Relaxed crystal structures

Sr2FeMoO6 (I4/m), relaxed in PBE:
{"group": "I4/m", "cell": {"a": 5.601, "c": 8.008}, "sites": [["Sr", "4d", 0, 0.5, 0.25], ["Fe", "2a", 0, 0, 0], ["Mo", "2b", 0, 0, 0.5], ["O", "4e", 0, 0, 0.2566], ["O", "8h", 0.2921, 0.2214, 0]]}

SrO4 (I4/mmm), relaxed in PBE:
{"group": "I4/mmm", "cell": {"a": 4.387, "c": 8.227}, "sites": [["Sr", "2a", 0, 0, 0], ["O", "8g", 0, 0.5, 0.1693]]}

BaSr(O2)3 (Pm-3), relaxed in PBE:
{"group": "Pm-3", "cell": {"a": 4.937}, "sites": [["Sr", "1a", 0, 0, 0], ["Ba", "1b", 0.5, 0.5, 0.5], ["O", "6f", 0.1409, 0, 0.5]]}

SrCa(O2)3 (Pm-3), relaxed in PBE:
{"group": "Pm-3", "cell": {"a": 4.67}, "sites": [["Ca", "1a", 0, 0, 0], ["Sr", "1b", 0.5, 0.5, 0.5], ["O", "6f", 0.1486, 0, 0.5]]}

LiSr(O2)3 (Pm-3), relaxed in PBE:
{"group": "Pm-3", "cell": {"a": 4.538}, "sites": [["Li", "1a", 0, 0, 0], ["Sr", "1b", 0.5, 0.5, 0.5], ["O", "6f", 0.1478, 0, 0.5]]}

LiSr(O2)3 (R-3), relaxed in PBE:
{"group": "R-3", "cell": {"a": 6.292, "c": 8.286}, "sites": [["Li", "3a", 0, 0, 0], ["Sr", "3b", 0, 0, 0.5], ["O", "18f", 0.0051, 0.4317, 0.4396]]}
